Relaxed structures: P-6m2 NbN(10-11) on Cmc21 MoP2(111)

3 cells of NbN(10-11) on 1 of MoP2(111), with [01-1-1] along [1-10]; the film is strained by +0.8% and −0.9% in the plane and +0.1% along its normal. The learned potential PET-MAD placed the film on the substrate, for up to three pairs of terminations. DFT then relaxed up to 6 Å on each side of the interface, with the rest of the substrate held and the rest of the film rigid, and the same atoms of each slab alone.

The interface (10 Mo, 21 N, 21 Nb and 20 P atoms), relaxed in r2SCAN+rVV10:
72
Lattice="5.8099 0 0 0.857 5.8416 0 0 0 38.4" pbc="T T F"
P 3.014 1.026 6.624
Mo 3.128 3.263 7.181
P 5.23 4.483 7.46
P 2.35 5.564 7.52
Mo 5.096 0.909 7.865
P 0.838 2.858 7.903
P 3.752 2.503 9.243
Mo 3.937 4.959 9.571
P 5.275 0.139 10.101
P 2.33 1.331 10.359
Mo 5.953 2.531 10.373
P 1.732 4.42 10.578
P 4.636 4.088 11.772
Mo 3.948 0.7 12.143
P 0.317 1.738 12.71
P 3.223 2.952 12.931
Mo 1.005 4.115 12.955
P 1.73 0.187 13.187
P 5.505 5.686 14.357
Mo 4.804 2.285 14.737
P 1.164 3.335 15.303
P 4.086 4.538 15.512
Mo 1.856 5.71 15.54
P 2.575 1.747 15.74
P 5.582 1.447 17.002
Mo 5.596 3.83 17.315
P 4.047 0.28 17.98
P 1.966 4.867 17.986
Mo 1.881 1.343 18.121
P 3.392 3.293 18.067
Nb 5.423 1.327 20.072
Nb 4.086 5.116 20.081
Nb 1.791 3.322 20.155
N 1.784 1.069 20.422
N 4.018 2.953 20.634
N 6.218 4.941 20.616
Nb 3.214 1.625 22.024
Nb 1.851 5.543 22.029
Nb 5.433 3.581 22.069
N 5.393 1.359 22.339
N 4.016 5.251 22.344
N 1.796 3.309 22.375
Nb 4.595 0.007 23.949
Nb 1.011 1.949 23.953
Nb 3.228 3.9 23.953
N 3.178 1.681 24.266
N 5.402 3.628 24.279
N 1.814 5.577 24.267
Nb 2.394 0.32 25.86
Nb 4.616 2.268 25.86
Nb 1.028 4.215 25.86
N 4.563 0.051 26.18
N 0.975 1.998 26.18
N 3.197 3.946 26.18
Nb 0.193 0.635 27.769
Nb 2.416 2.582 27.769
Nb 4.638 4.529 27.769
N 2.359 0.371 28.083
N 4.581 2.318 28.083
N 0.994 4.265 28.083
Nb 3.796 0.959 29.696
Nb 6.018 2.906 29.696
Nb 2.43 4.854 29.696
N 0.16 0.68 29.996
N 2.383 2.627 29.996
N 4.605 4.574 29.996
Nb 1.627 1.229 31.574
Nb 3.849 3.176 31.574
Nb 6.071 5.123 31.574
N 3.701 1.085 31.823
N 5.924 3.032 31.823
N 2.336 4.979 31.823

The strained slab of P-6m2 NbN(10-11) alone (21 N and 21 Nb atoms), relaxed in r2SCAN+rVV10:
42
Lattice="5.8099 0 0 0.857 5.8416 0 0 0 25.6" pbc="T T F"
Nb 5.397 1.355 6.959
Nb 1.81 3.302 6.959
Nb 4.032 5.249 6.959
N 1.79 1.032 7.285
N 4.013 2.979 7.285
N 6.235 4.926 7.285
Nb 3.202 1.653 8.821
Nb 5.424 3.6 8.821
Nb 1.837 5.548 8.821
N 5.381 1.374 9.124
N 1.793 3.321 9.124
N 4.015 5.268 9.124
Nb 4.583 0.03 10.741
Nb 0.995 1.977 10.741
Nb 3.218 3.924 10.741
N 3.168 1.704 11.056
N 5.39 3.651 11.056
N 1.803 5.598 11.056
Nb 2.383 0.345 12.647
Nb 4.606 2.292 12.647
Nb 1.018 4.24 12.647
N 4.552 0.076 12.968
N 0.964 2.023 12.968
N 3.187 3.971 12.968
Nb 0.183 0.66 14.556
Nb 2.405 2.607 14.556
Nb 4.628 4.554 14.556
N 2.348 0.396 14.87
N 4.571 2.343 14.87
N 0.983 4.29 14.87
Nb 3.785 0.984 16.483
Nb 6.008 2.931 16.483
Nb 2.42 4.878 16.483
N 0.15 0.705 16.783
N 2.372 2.652 16.783
N 4.594 4.599 16.783
Nb 1.616 1.254 18.362
Nb 3.838 3.201 18.362
Nb 6.061 5.148 18.362
N 3.691 1.11 18.61
N 5.913 3.057 18.61
N 2.325 5.004 18.61
